Relaxed structures: Ca on GaP(110)

The contact is strained to fit the semiconductor's face, in one or more orientations, and the learned potential PET-MAD chose the terminations. DFT then relaxed each cell, with the semiconductor's middle held.

A periodic cell with two interfaces (Ca21Ga41P46), relaxed in r2SCAN:
108
Lattice="0 5.45 0 -11.5612 0 0 1.4857 -1.9858 38.7431" pbc="T T T"
Ga -9.634 2.725 0
Ga -5.781 2.725 0
Ga -1.927 2.725 0
P -7.707 4.088 0
P -3.854 4.088 0
P 0 4.088 0
Ga -7.707 0 1.927
Ga -3.854 0 1.927
Ga 0 0 1.927
P -9.634 1.362 1.927
P -5.781 1.362 1.927
P -1.927 1.362 1.927
Ga -9.634 2.725 3.854
Ga -5.781 2.725 3.854
Ga -1.927 2.725 3.854
P -7.707 4.088 3.854
P -3.854 4.088 3.854
P 0 4.088 3.854
Ga -7.718 0.025 5.746
Ga -3.838 0.003 5.778
Ga -0.015 -0.014 5.799
P -9.652 1.368 5.786
P -5.775 1.355 5.758
P -1.925 1.374 5.824
P -7.7 4.107 7.639
Ga -9.625 2.741 7.715
Ga -5.776 2.736 7.657
P -3.85 4.095 7.703
P -0.014 4.071 7.744
Ga -1.953 2.703 7.802
Ga -7.705 0.032 9.523
Ga 0.07 0.001 9.649
P -5.745 1.485 9.628
Ga -4.114 -0.195 9.739
P -9.617 1.429 9.659
P -1.975 1.28 9.8
Ga -5.07 3.32 11.397
P -7.538 4.058 11.415
Ga -1.245 2.506 11.688
P 0.157 4.34 11.712
Ga -9.576 2.62 11.785
Ca -6.85 1.14 12.311
Ca -2.783 -0.197 12.527
P -1.624 2.057 13.92
Ca -10.731 0.687 14.139
Ca -7.873 3.835 14.135
P -5.164 -0.134 14.396
Ca -4.333 2.585 14.416
Ga -7.049 1.148 15.595
Ca -2.875 0.27 16.417
Ca -0.672 3.012 16.621
Ca -6.014 3.954 16.811
P -0.038 0.297 17.076
P -3.438 2.963 17.238
Ca -8.959 0.276 17.853
Ca -5.754 1.368 18.905
P -7.041 4.034 19.341
Ca -3.011 3.452 19.955
Ca -0.721 0.793 20.219
P -3.716 0.694 20.625
Ca -9.072 3.496 21.064
Ga -0.364 3.644 21.836
Ca -5.697 4.289 21.836
Ca -10.079 0.615 23.09
Ca -3.392 0.706 23.347
P -7.759 -0.838 23.651
P -0.88 -0.326 23.988
P -4.339 3.236 24.325
Ca -7.064 1.985 24.485
Ca -0.701 2.448 24.655
Ga -5.681 -0.435 25.097
P -9.649 1.672 25.856
Ca -9.294 -1.041 26.25
Ca -2.309 -0.522 26.491
Ca -4.621 1.95 26.989
P -1.824 2.251 27.193
Ga -7.466 1.144 27.373
Ga 0.435 1.707 27.753
P -4.348 -0.636 28.805
P -8.243 -0.553 29.045
Ga -6.421 3.389 28.967
P -0.342 -0.39 29.055
Ga -2.298 3.549 29.17
Ga -10.214 3.444 29.264
Ga -4.318 0.679 30.871
P -6.23 2.099 30.975
P -2.387 2.122 31.029
Ga -8.162 0.746 31.05
Ga -0.429 0.802 31.078
P -10.059 2.142 31.184
P -4.307 -0.595 32.904
Ga -6.203 3.44 32.935
P -8.125 -0.623 32.967
P -0.465 -0.616 32.965
Ga -10.072 3.519 33.036
Ga -2.403 3.471 32.966
Ga -8.149 0.739 34.889
Ga -4.295 0.739 34.889
Ga -0.441 0.739 34.889
P -10.076 2.102 34.889
P -6.222 2.102 34.889
P -2.368 2.102 34.889
P -8.149 -0.623 36.816
P -4.295 -0.623 36.816
P -0.441 -0.623 36.816
Ga -10.076 3.464 36.816
Ga -6.222 3.464 36.816
Ga -2.368 3.464 36.816
